Relaxed structures from a DFT study of these cases:
- a single Cu adatom on Ir(111)
- a 2-atom Cu cluster on Ir(111)
- a 3-atom Cu cluster on Ir(111)
- a 4-atom Cu cluster on Ir(111)
- a 5-atom Cu cluster on Ir(111)
- a 6-atom Cu cluster on Ir(111)

They can include metastable forms and reference structures, such as a clean host or a free molecule. Learned potentials proposed many of the starting structures, and made any amorphous part.

A clean slab (Ir64), relaxed in r2SCAN+rVV10 with the first 32 atoms held:
64
Lattice="10.8442 0 0 5.4221 9.3913 0 0 0 25.1" pbc="T T F"
Ir 1.355 0.783 2
Ir 4.067 0.783 2
Ir 6.778 0.783 2
Ir 9.489 0.783 2
Ir 2.711 3.13 2
Ir 5.422 3.13 2
Ir 8.133 3.13 2
Ir 10.844 3.13 2
Ir 4.067 5.478 2
Ir 6.778 5.478 2
Ir 9.489 5.478 2
Ir 12.2 5.478 2
Ir 5.422 7.826 2
Ir 8.133 7.826 2
Ir 10.844 7.826 2
Ir 13.555 7.826 2
Ir 2.711 1.565 4.214
Ir 5.422 1.565 4.214
Ir 8.133 1.565 4.214
Ir 10.844 1.565 4.214
Ir 4.067 3.913 4.214
Ir 6.778 3.913 4.214
Ir 9.489 3.913 4.214
Ir 12.2 3.913 4.214
Ir 5.422 6.261 4.214
Ir 8.133 6.261 4.214
Ir 10.844 6.261 4.214
Ir 13.555 6.261 4.214
Ir 6.778 8.609 4.214
Ir 9.489 8.609 4.214
Ir 12.2 8.609 4.214
Ir 14.911 8.609 4.214
Ir 0 0 6.391
Ir 2.711 0 6.391
Ir 5.422 0 6.391
Ir 8.133 0 6.391
Ir 1.355 2.348 6.391
Ir 4.067 2.348 6.391
Ir 6.778 2.348 6.391
Ir 9.489 2.348 6.391
Ir 2.711 4.696 6.391
Ir 5.422 4.696 6.391
Ir 8.133 4.696 6.391
Ir 10.844 4.696 6.391
Ir 4.067 7.043 6.391
Ir 6.778 7.043 6.391
Ir 9.489 7.043 6.391
Ir 12.2 7.043 6.391
Ir 1.355 0.783 8.565
Ir 4.067 0.783 8.565
Ir 6.778 0.783 8.565
Ir 9.489 0.783 8.565
Ir 2.711 3.13 8.565
Ir 5.422 3.13 8.565
Ir 8.133 3.13 8.565
Ir 10.844 3.13 8.565
Ir 4.067 5.478 8.565
Ir 6.778 5.478 8.565
Ir 9.489 5.478 8.565
Ir 12.2 5.478 8.565
Ir 5.422 7.826 8.565
Ir 8.133 7.826 8.565
Ir 10.844 7.826 8.565
Ir 13.555 7.826 8.565

A slab (CuIr64), relaxed in r2SCAN+rVV10 with the first 32 atoms held:
65
Lattice="10.8442 0 0 5.4221 9.3913 0 0 0 25.1" pbc="T T F"
Ir 1.356 0.783 2
Ir 4.067 0.783 2
Ir 6.778 0.783 2
Ir 9.489 0.783 2
Ir 2.711 3.13 2
Ir 5.422 3.13 2
Ir 8.133 3.13 2
Ir 10.844 3.13 2
Ir 4.067 5.478 2
Ir 6.778 5.478 2
Ir 9.489 5.478 2
Ir 12.2 5.478 2
Ir 5.422 7.826 2
Ir 8.133 7.826 2
Ir 10.844 7.826 2
Ir 13.555 7.826 2
Ir 2.711 1.565 4.214
Ir 5.422 1.565 4.214
Ir 8.133 1.565 4.214
Ir 10.844 1.565 4.214
Ir 4.067 3.913 4.214
Ir 6.778 3.913 4.214
Ir 9.489 3.913 4.214
Ir 12.2 3.913 4.214
Ir 5.422 6.261 4.214
Ir 8.133 6.261 4.214
Ir 10.844 6.261 4.214
Ir 13.555 6.261 4.214
Ir 6.778 8.609 4.214
Ir 9.489 8.609 4.214
Ir 12.2 8.609 4.214
Ir 14.911 8.609 4.214
Ir 0.006 0.004 6.397
Ir 2.71 0.003 6.399
Ir 5.414 0.003 6.397
Ir 8.132 0 6.391
Ir 1.357 2.345 6.399
Ir 4.062 2.345 6.399
Ir 6.773 2.349 6.393
Ir 9.491 2.349 6.394
Ir 2.71 4.687 6.396
Ir 5.421 4.692 6.393
Ir 8.132 4.695 6.39
Ir 10.843 4.692 6.393
Ir 4.066 7.042 6.391
Ir 6.779 7.045 6.394
Ir 9.485 7.045 6.394
Ir 12.198 7.042 6.391
Ir 1.322 0.763 8.586
Ir 4.101 0.763 8.586
Ir 6.783 0.781 8.564
Ir 9.484 0.781 8.565
Ir 5.431 3.135 8.573
Ir 8.134 3.131 8.565
Ir 10.836 3.136 8.573
Ir 2.712 3.17 8.585
Ir 4.068 5.484 8.564
Ir 6.779 5.478 8.565
Ir 9.488 5.478 8.565
Ir 12.199 5.484 8.565
Ir 5.419 7.822 8.565
Ir 8.134 7.816 8.573
Ir 10.849 7.822 8.565
Ir 13.556 7.826 8.565
Cu 2.711 1.565 10.493

A slab (CuIr64), relaxed in r2SCAN+rVV10 with the first 32 atoms held:
65
Lattice="10.8442 0 0 5.4221 9.3913 0 0 0 25.1" pbc="T T F"
Ir 1.356 0.783 2
Ir 4.067 0.783 2
Ir 6.778 0.783 2
Ir 9.489 0.783 2
Ir 2.711 3.13 2
Ir 5.422 3.13 2
Ir 8.133 3.13 2
Ir 10.844 3.13 2
Ir 4.067 5.478 2
Ir 6.778 5.478 2
Ir 9.489 5.478 2
Ir 12.2 5.478 2
Ir 5.422 7.826 2
Ir 8.133 7.826 2
Ir 10.844 7.826 2
Ir 13.555 7.826 2
Ir 2.711 1.565 4.214
Ir 5.422 1.565 4.214
Ir 8.133 1.565 4.214
Ir 10.844 1.565 4.214
Ir 4.067 3.913 4.214
Ir 6.778 3.913 4.214
Ir 9.489 3.913 4.214
Ir 12.2 3.913 4.214
Ir 5.422 6.261 4.214
Ir 8.133 6.261 4.214
Ir 10.844 6.261 4.214
Ir 13.555 6.261 4.214
Ir 6.778 8.609 4.214
Ir 9.489 8.609 4.214
Ir 12.2 8.609 4.214
Ir 14.911 8.609 4.214
Ir 2.71 0 6.389
Ir 5.42 0 6.389
Ir 1.355 2.347 6.394
Ir 4.065 2.346 6.389
Ir 6.776 2.347 6.394
Ir 9.487 2.341 6.393
Ir 2.714 4.699 6.396
Ir 5.417 4.699 6.396
Ir 8.127 4.698 6.393
Ir 10.848 4.698 6.393
Ir 4.065 7.043 6.404
Ir 6.771 7.044 6.396
Ir 9.488 7.044 6.394
Ir 12.204 7.044 6.396
Ir 5.42 9.385 6.396
Ir 13.555 9.385 6.396
Ir 1.359 0.787 8.566
Ir 4.067 0.783 8.563
Ir 6.775 0.787 8.566
Ir 9.489 0.794 8.568
Ir 2.709 3.126 8.566
Ir 5.425 3.125 8.566
Ir 8.136 3.132 8.567
Ir 10.843 3.132 8.566
Ir 4.067 5.435 8.585
Ir 6.788 5.473 8.568
Ir 9.489 5.476 8.566
Ir 12.191 5.473 8.568
Ir 5.46 7.848 8.585
Ir 8.139 7.826 8.566
Ir 10.839 7.827 8.566
Ir 13.518 7.848 8.585
Cu 4.068 7.045 10.489

A clean slab (Ir64), relaxed in RPBE with the first 32 atoms held:
64
Lattice="10.9924 0 0 5.4962 9.5197 0 0 0 25.4431" pbc="T T F"
Ir 1.374 0.793 2.027
Ir 4.122 0.793 2.027
Ir 6.87 0.793 2.027
Ir 9.618 0.793 2.027
Ir 2.748 3.173 2.027
Ir 5.496 3.173 2.027
Ir 8.244 3.173 2.027
Ir 10.992 3.173 2.027
Ir 4.122 5.553 2.027
Ir 6.87 5.553 2.027
Ir 9.618 5.553 2.027
Ir 12.366 5.553 2.027
Ir 5.496 7.933 2.027
Ir 8.244 7.933 2.027
Ir 10.992 7.933 2.027
Ir 13.741 7.933 2.027
Ir 2.748 1.587 4.271
Ir 5.496 1.587 4.271
Ir 8.244 1.587 4.271
Ir 10.992 1.587 4.271
Ir 4.122 3.966 4.271
Ir 6.87 3.966 4.271
Ir 9.618 3.966 4.271
Ir 12.367 3.966 4.271
Ir 5.496 6.346 4.271
Ir 8.244 6.346 4.271
Ir 10.992 6.346 4.271
Ir 13.741 6.346 4.271
Ir 6.87 8.726 4.271
Ir 9.618 8.726 4.271
Ir 12.366 8.726 4.271
Ir 15.115 8.726 4.271
Ir 0 0 6.476
Ir 2.748 0 6.476
Ir 5.496 0 6.476
Ir 8.244 0 6.476
Ir 1.374 2.38 6.476
Ir 4.122 2.38 6.476
Ir 6.87 2.38 6.476
Ir 9.618 2.38 6.476
Ir 2.748 4.76 6.476
Ir 5.496 4.76 6.476
Ir 8.244 4.76 6.476
Ir 10.992 4.76 6.476
Ir 4.122 7.14 6.476
Ir 6.87 7.14 6.476
Ir 9.618 7.14 6.476
Ir 12.367 7.14 6.476
Ir 1.374 0.793 8.678
Ir 4.122 0.793 8.678
Ir 6.87 0.793 8.678
Ir 9.618 0.793 8.678
Ir 2.748 3.173 8.678
Ir 5.496 3.173 8.678
Ir 8.244 3.173 8.678
Ir 10.992 3.173 8.678
Ir 4.122 5.553 8.678
Ir 6.87 5.553 8.678
Ir 9.618 5.553 8.678
Ir 12.366 5.553 8.678
Ir 5.496 7.933 8.678
Ir 8.244 7.933 8.678
Ir 10.992 7.933 8.678
Ir 13.741 7.933 8.678

A slab (CuIr64), relaxed in RPBE with the first 32 atoms held:
65
Lattice="10.9924 0 0 5.4962 9.5197 0 0 0 25.4431" pbc="T T F"
Ir 1.375 0.794 2.027
Ir 4.122 0.794 2.027
Ir 6.871 0.794 2.027
Ir 9.619 0.794 2.027
Ir 2.748 3.173 2.027
Ir 5.496 3.173 2.027
Ir 8.244 3.173 2.027
Ir 10.992 3.173 2.027
Ir 4.122 5.553 2.027
Ir 6.871 5.553 2.027
Ir 9.619 5.553 2.027
Ir 12.367 5.553 2.027
Ir 5.496 7.933 2.027
Ir 8.244 7.933 2.027
Ir 10.992 7.933 2.027
Ir 13.74 7.933 2.027
Ir 2.748 1.586 4.272
Ir 5.496 1.586 4.272
Ir 8.244 1.586 4.272
Ir 10.992 1.586 4.272
Ir 4.122 3.966 4.272
Ir 6.871 3.966 4.272
Ir 9.619 3.966 4.272
Ir 12.367 3.966 4.272
Ir 5.496 6.347 4.272
Ir 8.244 6.347 4.272
Ir 10.992 6.347 4.272
Ir 13.74 6.347 4.272
Ir 6.871 8.727 4.272
Ir 9.619 8.727 4.272
Ir 12.367 8.727 4.272
Ir 15.115 8.727 4.272
Ir 0.009 0.005 6.483
Ir 2.748 0.004 6.484
Ir 5.488 0.005 6.483
Ir 8.245 0.001 6.475
Ir 1.377 2.378 6.484
Ir 4.119 2.378 6.484
Ir 6.868 2.381 6.477
Ir 9.621 2.381 6.477
Ir 2.748 4.75 6.483
Ir 5.496 4.757 6.477
Ir 8.245 4.76 6.474
Ir 10.993 4.757 6.477
Ir 4.123 7.139 6.475
Ir 6.873 7.142 6.477
Ir 9.616 7.142 6.477
Ir 12.366 7.139 6.475
Ir 1.339 0.773 8.701
Ir 4.156 0.773 8.701
Ir 6.876 0.791 8.678
Ir 9.611 0.791 8.678
Ir 2.748 3.213 8.701
Ir 5.506 3.179 8.684
Ir 8.244 3.174 8.678
Ir 10.981 3.179 8.684
Ir 4.123 5.559 8.678
Ir 6.871 5.553 8.678
Ir 9.617 5.552 8.678
Ir 12.364 5.559 8.678
Ir 5.491 7.928 8.678
Ir 8.244 7.921 8.684
Ir 10.997 7.928 8.678
Ir 13.74 7.933 8.677
Cu 2.747 1.586 10.669

A clean slab (Ir64), relaxed in PBEsol with the first 32 atoms held:
64
Lattice="10.834 0 0 5.417 9.3825 0 0 0 25.0764" pbc="T T F"
Ir 1.354 0.782 1.998
Ir 4.063 0.782 1.998
Ir 6.771 0.782 1.998
Ir 9.48 0.782 1.998
Ir 2.708 3.127 1.998
Ir 5.417 3.127 1.998
Ir 8.126 3.127 1.998
Ir 10.834 3.127 1.998
Ir 4.063 5.473 1.998
Ir 6.771 5.473 1.998
Ir 9.48 5.473 1.998
Ir 12.188 5.473 1.998
Ir 5.417 7.819 1.998
Ir 8.126 7.819 1.998
Ir 10.834 7.819 1.998
Ir 13.543 7.819 1.998
Ir 2.708 1.564 4.21
Ir 5.417 1.564 4.21
Ir 8.126 1.564 4.21
Ir 10.834 1.564 4.21
Ir 4.063 3.909 4.21
Ir 6.771 3.909 4.21
Ir 9.48 3.909 4.21
Ir 12.188 3.909 4.21
Ir 5.417 6.255 4.21
Ir 8.126 6.255 4.21
Ir 10.834 6.255 4.21
Ir 13.543 6.255 4.21
Ir 6.771 8.601 4.21
Ir 9.48 8.601 4.21
Ir 12.188 8.601 4.21
Ir 14.897 8.601 4.21
Ir 0 0 6.387
Ir 2.708 0 6.387
Ir 5.417 0 6.387
Ir 8.125 0 6.387
Ir 1.354 2.346 6.387
Ir 4.063 2.346 6.387
Ir 6.771 2.346 6.387
Ir 9.48 2.346 6.387
Ir 2.709 4.691 6.387
Ir 5.417 4.691 6.387
Ir 8.126 4.691 6.387
Ir 10.834 4.691 6.387
Ir 4.063 7.037 6.387
Ir 6.771 7.037 6.387
Ir 9.48 7.037 6.387
Ir 12.188 7.037 6.387
Ir 1.354 0.782 8.555
Ir 4.063 0.782 8.555
Ir 6.771 0.782 8.555
Ir 9.48 0.782 8.555
Ir 2.708 3.127 8.555
Ir 5.417 3.127 8.555
Ir 8.126 3.127 8.555
Ir 10.834 3.127 8.555
Ir 4.063 5.473 8.555
Ir 6.771 5.473 8.555
Ir 9.48 5.473 8.555
Ir 12.188 5.473 8.555
Ir 5.417 7.819 8.555
Ir 8.126 7.819 8.555
Ir 10.834 7.819 8.555
Ir 13.543 7.819 8.555

A slab (CuIr64), relaxed in PBEsol with the first 32 atoms held:
65
Lattice="10.834 0 0 5.417 9.3825 0 0 0 25.0764" pbc="T T F"
Ir 1.355 0.782 1.998
Ir 4.063 0.782 1.998
Ir 6.772 0.782 1.998
Ir 9.48 0.782 1.998
Ir 2.708 3.127 1.998
Ir 5.417 3.127 1.998
Ir 8.125 3.127 1.998
Ir 10.834 3.127 1.998
Ir 4.063 5.473 1.998
Ir 6.772 5.473 1.998
Ir 9.48 5.473 1.998
Ir 12.188 5.473 1.998
Ir 5.417 7.819 1.998
Ir 8.125 7.819 1.998
Ir 10.834 7.819 1.998
Ir 13.542 7.819 1.998
Ir 2.708 1.564 4.21
Ir 5.417 1.564 4.21
Ir 8.125 1.564 4.21
Ir 10.834 1.564 4.21
Ir 4.063 3.909 4.21
Ir 6.772 3.909 4.21
Ir 9.48 3.909 4.21
Ir 12.189 3.909 4.21
Ir 5.417 6.255 4.21
Ir 8.125 6.255 4.21
Ir 10.834 6.255 4.21
Ir 13.542 6.255 4.21
Ir 6.772 8.601 4.21
Ir 9.48 8.601 4.21
Ir 12.188 8.601 4.21
Ir 14.897 8.601 4.21
Ir 0.007 0.004 6.392
Ir 2.707 0.003 6.394
Ir 5.408 0.003 6.392
Ir 8.125 0 6.387
Ir 1.356 2.343 6.394
Ir 4.059 2.343 6.394
Ir 6.767 2.346 6.389
Ir 9.482 2.346 6.389
Ir 2.707 4.682 6.392
Ir 5.416 4.687 6.389
Ir 8.124 4.691 6.385
Ir 10.833 4.688 6.389
Ir 4.062 7.036 6.387
Ir 6.773 7.038 6.389
Ir 9.476 7.038 6.389
Ir 12.186 7.036 6.387
Ir 1.321 0.762 8.576
Ir 4.097 0.763 8.575
Ir 6.777 0.78 8.554
Ir 9.475 0.781 8.554
Ir 5.426 3.133 8.563
Ir 8.126 3.128 8.555
Ir 10.825 3.133 8.563
Ir 2.709 3.167 8.575
Ir 4.064 5.479 8.554
Ir 6.772 5.473 8.555
Ir 9.479 5.473 8.555
Ir 12.187 5.479 8.554
Ir 5.413 7.815 8.554
Ir 8.126 7.809 8.563
Ir 10.839 7.815 8.554
Ir 13.543 7.819 8.555
Cu 2.708 1.564 10.481

A slab (Cu2Ir64), relaxed in r2SCAN+rVV10 with the first 32 atoms held:
66
Lattice="10.8442 0 0 5.4221 9.3913 0 0 0 25.1" pbc="T T F"
Ir 1.356 0.783 2
Ir 4.067 0.783 2
Ir 6.778 0.783 2
Ir 9.489 0.783 2
Ir 2.711 3.13 2
Ir 5.422 3.13 2
Ir 8.133 3.13 2
Ir 10.844 3.13 2
Ir 4.067 5.478 2
Ir 6.778 5.478 2
Ir 9.489 5.478 2
Ir 12.2 5.478 2
Ir 5.422 7.826 2
Ir 8.133 7.826 2
Ir 10.844 7.826 2
Ir 13.555 7.826 2
Ir 2.711 1.565 4.214
Ir 5.422 1.565 4.214
Ir 8.133 1.565 4.214
Ir 10.844 1.565 4.214
Ir 4.067 3.913 4.214
Ir 6.778 3.913 4.214
Ir 9.489 3.913 4.214
Ir 12.2 3.913 4.214
Ir 5.422 6.261 4.214
Ir 8.133 6.261 4.214
Ir 10.844 6.261 4.214
Ir 13.555 6.261 4.214
Ir 6.778 8.609 4.214
Ir 9.489 8.609 4.214
Ir 12.2 8.609 4.214
Ir 14.911 8.609 4.214
Ir 0.005 0.002 6.392
Ir 2.714 0.006 6.403
Ir 5.414 0.005 6.397
Ir 8.133 0 6.391
Ir 1.366 2.349 6.407
Ir 4.066 2.348 6.402
Ir 9.49 2.349 6.391
Ir 6.769 2.352 6.397
Ir 2.715 4.686 6.407
Ir 5.418 4.69 6.403
Ir 8.131 4.697 6.393
Ir 10.846 4.694 6.395
Ir 4.067 7.038 6.392
Ir 6.779 7.042 6.395
Ir 9.486 7.045 6.393
Ir 12.199 7.041 6.391
Ir 4.094 0.748 8.589
Ir 1.327 0.762 8.592
Ir 6.785 0.778 8.562
Ir 9.486 0.782 8.564
Ir 5.465 3.123 8.589
Ir 8.137 3.128 8.564
Ir 10.822 3.133 8.569
Ir 2.668 3.155 8.585
Ir 4.07 5.512 8.591
Ir 6.785 5.485 8.573
Ir 9.486 5.479 8.566
Ir 12.186 5.496 8.569
Ir 5.42 7.827 8.563
Ir 8.131 7.816 8.573
Ir 10.848 7.823 8.564
Ir 13.555 7.83 8.564
Cu 2.769 1.628 10.527
Cu 4.042 3.831 10.526

A slab (Cu2Ir64), relaxed in r2SCAN+rVV10 with the first 32 atoms held:
66
Lattice="10.8442 0 0 5.4221 9.3913 0 0 0 25.1" pbc="T T F"
Ir 1.356 0.783 2
Ir 4.067 0.783 2
Ir 6.778 0.783 2
Ir 9.489 0.783 2
Ir 2.711 3.13 2
Ir 5.422 3.13 2
Ir 8.133 3.13 2
Ir 10.844 3.13 2
Ir 4.067 5.478 2
Ir 6.778 5.478 2
Ir 9.489 5.478 2
Ir 12.2 5.478 2
Ir 5.422 7.826 2
Ir 8.133 7.826 2
Ir 10.844 7.826 2
Ir 13.555 7.826 2
Ir 2.711 1.565 4.214
Ir 5.422 1.565 4.214
Ir 8.133 1.565 4.214
Ir 10.844 1.565 4.214
Ir 4.067 3.913 4.214
Ir 6.778 3.913 4.214
Ir 9.489 3.913 4.214
Ir 12.2 3.913 4.214
Ir 5.422 6.261 4.214
Ir 8.133 6.261 4.214
Ir 10.844 6.261 4.214
Ir 13.555 6.261 4.214
Ir 6.778 8.609 4.214
Ir 9.489 8.609 4.214
Ir 12.2 8.609 4.214
Ir 14.911 8.609 4.214
Ir 0.008 0.003 6.396
Ir 2.713 0.002 6.407
Ir 5.412 0.004 6.403
Ir 8.128 0.002 6.392
Ir 1.361 2.343 6.403
Ir 4.065 2.343 6.407
Ir 6.771 2.349 6.395
Ir 9.486 2.349 6.392
Ir 2.711 4.686 6.396
Ir 5.42 4.69 6.398
Ir 8.132 4.695 6.388
Ir 10.841 4.695 6.391
Ir 4.07 7.041 6.394
Ir 6.78 7.046 6.398
Ir 9.483 7.046 6.396
Ir 12.194 7.045 6.392
Ir 1.306 0.797 8.583
Ir 4.11 0.759 8.579
Ir 6.797 0.778 8.566
Ir 9.483 0.782 8.565
Ir 8.136 3.132 8.566
Ir 10.834 3.138 8.566
Ir 2.676 3.168 8.583
Ir 5.455 3.156 8.594
Ir 4.066 5.49 8.569
Ir 6.778 5.48 8.567
Ir 9.489 5.476 8.566
Ir 12.198 5.486 8.565
Ir 5.413 7.823 8.57
Ir 8.128 7.786 8.595
Ir 10.859 7.812 8.566
Ir 13.558 7.826 8.567
Cu 2.729 0.094 10.519
Cu 3.996 2.288 10.519

A slab (Cu2Ir64), relaxed in r2SCAN+rVV10 with the first 32 atoms held:
66
Lattice="10.8442 0 0 5.4221 9.3913 0 0 0 25.1" pbc="T T F"
Ir 1.356 0.783 2
Ir 4.067 0.783 2
Ir 6.778 0.783 2
Ir 9.489 0.783 2
Ir 2.711 3.13 2
Ir 5.422 3.13 2
Ir 8.133 3.13 2
Ir 10.844 3.13 2
Ir 4.067 5.478 2
Ir 6.778 5.478 2
Ir 9.489 5.478 2
Ir 12.2 5.478 2
Ir 5.422 7.826 2
Ir 8.133 7.826 2
Ir 10.844 7.826 2
Ir 13.555 7.826 2
Ir 2.711 1.565 4.214
Ir 5.422 1.565 4.214
Ir 8.133 1.565 4.214
Ir 10.844 1.565 4.214
Ir 4.067 3.913 4.214
Ir 6.778 3.913 4.214
Ir 9.489 3.913 4.214
Ir 12.2 3.913 4.214
Ir 5.422 6.261 4.214
Ir 8.133 6.261 4.214
Ir 10.844 6.261 4.214
Ir 13.555 6.261 4.214
Ir 6.778 8.609 4.214
Ir 9.489 8.609 4.214
Ir 12.2 8.609 4.214
Ir 14.911 8.609 4.214
Ir 2.711 0 6.389
Ir 5.425 0.002 6.392
Ir 8.133 0.003 6.396
Ir 10.841 0.002 6.391
Ir 4.068 2.348 6.392
Ir 6.779 2.346 6.396
Ir 9.486 2.346 6.396
Ir 12.198 2.348 6.393
Ir 2.711 4.696 6.391
Ir 5.422 4.694 6.392
Ir 8.133 4.69 6.393
Ir 10.844 4.694 6.393
Ir 6.777 7.043 6.389
Ir 9.488 7.043 6.389
Ir 12.201 7.045 6.393
Ir 14.909 7.045 6.393
Ir 1.357 0.781 8.563
Ir 4.064 0.781 8.563
Ir 6.756 0.77 8.586
Ir 9.51 0.769 8.584
Ir 2.711 3.13 8.565
Ir 5.411 3.136 8.568
Ir 10.853 3.135 8.569
Ir 8.133 3.155 8.587
Ir 4.066 5.478 8.565
Ir 6.777 5.481 8.563
Ir 9.489 5.481 8.563
Ir 12.199 5.478 8.565
Ir 5.424 7.825 8.563
Ir 8.133 7.826 8.564
Ir 10.842 7.825 8.564
Ir 13.555 7.815 8.57
Cu 8.134 1.562 10.531
Cu 8.115 1.674 12.75

A slab (Cu2Ir64), relaxed in RPBE with the first 32 atoms held:
66
Lattice="10.9924 0 0 5.4962 9.5197 0 0 0 25.4431" pbc="T T F"
Ir 1.375 0.794 2.027
Ir 4.122 0.794 2.027
Ir 6.871 0.794 2.027
Ir 9.619 0.794 2.027
Ir 2.748 3.173 2.027
Ir 5.496 3.173 2.027
Ir 8.244 3.173 2.027
Ir 10.992 3.173 2.027
Ir 4.122 5.553 2.027
Ir 6.871 5.553 2.027
Ir 9.619 5.553 2.027
Ir 12.367 5.553 2.027
Ir 5.496 7.933 2.027
Ir 8.244 7.933 2.027
Ir 10.992 7.933 2.027
Ir 13.74 7.933 2.027
Ir 2.748 1.586 4.272
Ir 5.496 1.586 4.272
Ir 8.244 1.586 4.272
Ir 10.992 1.586 4.272
Ir 4.122 3.966 4.272
Ir 6.871 3.966 4.272
Ir 9.619 3.966 4.272
Ir 12.367 3.966 4.272
Ir 5.496 6.347 4.272
Ir 8.244 6.347 4.272
Ir 10.992 6.347 4.272
Ir 13.74 6.347 4.272
Ir 6.871 8.727 4.272
Ir 9.619 8.727 4.272
Ir 12.367 8.727 4.272
Ir 15.115 8.727 4.272
Ir 0.006 0.003 6.477
Ir 2.751 0.006 6.487
Ir 5.487 0.006 6.482
Ir 8.244 0 6.473
Ir 1.386 2.382 6.494
Ir 4.122 2.38 6.488
Ir 6.86 2.385 6.482
Ir 9.62 2.382 6.474
Ir 2.752 4.748 6.494
Ir 5.493 4.755 6.486
Ir 8.242 4.761 6.476
Ir 10.995 4.758 6.478
Ir 4.123 7.133 6.477
Ir 6.872 7.139 6.478
Ir 9.616 7.141 6.476
Ir 12.366 7.137 6.474
Ir 1.345 0.772 8.704
Ir 4.149 0.757 8.703
Ir 6.878 0.789 8.674
Ir 9.614 0.792 8.675
Ir 2.706 3.197 8.706
Ir 5.541 3.168 8.703
Ir 8.25 3.171 8.676
Ir 10.969 3.177 8.681
Ir 4.126 5.589 8.704
Ir 6.879 5.56 8.685
Ir 9.617 5.554 8.679
Ir 12.352 5.572 8.681
Ir 5.494 7.935 8.675
Ir 8.243 7.921 8.685
Ir 10.997 7.93 8.676
Ir 13.739 7.937 8.675
Cu 2.799 1.639 10.703
Cu 4.103 3.896 10.703

A slab (Cu2Ir64), relaxed in PBEsol with the first 32 atoms held:
66
Lattice="10.834 0 0 5.417 9.3825 0 0 0 25.0764" pbc="T T F"
Ir 1.355 0.782 1.998
Ir 4.063 0.782 1.998
Ir 6.772 0.782 1.998
Ir 9.48 0.782 1.998
Ir 2.708 3.127 1.998
Ir 5.417 3.127 1.998
Ir 8.125 3.127 1.998
Ir 10.834 3.127 1.998
Ir 4.063 5.473 1.998
Ir 6.772 5.473 1.998
Ir 9.48 5.473 1.998
Ir 12.188 5.473 1.998
Ir 5.417 7.819 1.998
Ir 8.125 7.819 1.998
Ir 10.834 7.819 1.998
Ir 13.542 7.819 1.998
Ir 2.708 1.564 4.21
Ir 5.417 1.564 4.21
Ir 8.125 1.564 4.21
Ir 10.834 1.564 4.21
Ir 4.063 3.909 4.21
Ir 6.772 3.909 4.21
Ir 9.48 3.909 4.21
Ir 12.189 3.909 4.21
Ir 5.417 6.255 4.21
Ir 8.125 6.255 4.21
Ir 10.834 6.255 4.21
Ir 13.542 6.255 4.21
Ir 6.772 8.601 4.21
Ir 9.48 8.601 4.21
Ir 12.188 8.601 4.21
Ir 14.897 8.601 4.21
Ir 0.005 0.002 6.388
Ir 2.711 0.006 6.399
Ir 5.409 0.005 6.393
Ir 8.125 0 6.386
Ir 1.365 2.347 6.402
Ir 4.062 2.346 6.398
Ir 9.481 2.347 6.387
Ir 6.763 2.35 6.392
Ir 2.712 4.681 6.402
Ir 5.413 4.685 6.398
Ir 8.123 4.693 6.388
Ir 10.836 4.69 6.391
Ir 4.063 7.031 6.388
Ir 6.773 7.036 6.391
Ir 9.477 7.038 6.388
Ir 12.187 7.034 6.387
Ir 4.09 0.747 8.579
Ir 1.326 0.762 8.582
Ir 6.779 0.777 8.552
Ir 9.477 0.781 8.554
Ir 5.46 3.121 8.578
Ir 8.13 3.125 8.553
Ir 10.812 3.13 8.559
Ir 2.665 3.152 8.575
Ir 4.066 5.507 8.581
Ir 6.779 5.48 8.563
Ir 9.477 5.474 8.556
Ir 12.175 5.491 8.559
Ir 5.415 7.82 8.553
Ir 8.123 7.808 8.563
Ir 10.838 7.815 8.554
Ir 13.542 7.822 8.553
Cu 2.766 1.626 10.515
Cu 4.038 3.828 10.514

A slab (Cu2Ir64), relaxed in RPBE with the first 32 atoms held:
66
Lattice="10.9924 0 0 5.4962 9.5197 0 0 0 25.4431" pbc="T T F"
Ir 1.375 0.794 2.027
Ir 4.122 0.794 2.027
Ir 6.871 0.794 2.027
Ir 9.619 0.794 2.027
Ir 2.748 3.173 2.027
Ir 5.496 3.173 2.027
Ir 8.244 3.173 2.027
Ir 10.992 3.173 2.027
Ir 4.122 5.553 2.027
Ir 6.871 5.553 2.027
Ir 9.619 5.553 2.027
Ir 12.367 5.553 2.027
Ir 5.496 7.933 2.027
Ir 8.244 7.933 2.027
Ir 10.992 7.933 2.027
Ir 13.74 7.933 2.027
Ir 2.748 1.586 4.272
Ir 5.496 1.586 4.272
Ir 8.244 1.586 4.272
Ir 10.992 1.586 4.272
Ir 4.122 3.966 4.272
Ir 6.871 3.966 4.272
Ir 9.619 3.966 4.272
Ir 12.367 3.966 4.272
Ir 5.496 6.347 4.272
Ir 8.244 6.347 4.272
Ir 10.992 6.347 4.272
Ir 13.74 6.347 4.272
Ir 6.871 8.727 4.272
Ir 9.619 8.727 4.272
Ir 12.367 8.727 4.272
Ir 15.115 8.727 4.272
Ir 2.748 0 6.473
Ir 5.502 0.003 6.478
Ir 8.244 0.003 6.481
Ir 10.987 0.003 6.478
Ir 4.124 2.38 6.476
Ir 6.872 2.379 6.481
Ir 9.616 2.378 6.481
Ir 12.365 2.38 6.476
Ir 2.748 4.76 6.475
Ir 5.497 4.758 6.476
Ir 8.244 4.753 6.48
Ir 10.992 4.758 6.476
Ir 6.87 7.14 6.473
Ir 9.618 7.14 6.473
Ir 12.368 7.141 6.476
Ir 15.113 7.141 6.476
Ir 1.376 0.792 8.676
Ir 4.12 0.792 8.675
Ir 6.854 0.783 8.703
Ir 9.636 0.782 8.703
Ir 2.748 3.173 8.678
Ir 5.484 3.18 8.681
Ir 8.245 3.193 8.704
Ir 11.004 3.18 8.681
Ir 4.122 5.554 8.678
Ir 6.87 5.556 8.675
Ir 9.618 5.556 8.676
Ir 12.366 5.553 8.678
Ir 5.499 7.932 8.676
Ir 8.244 7.933 8.676
Ir 10.99 7.932 8.676
Ir 13.741 7.921 8.681
Cu 8.247 1.585 10.733
Cu 8.254 1.694 13.028
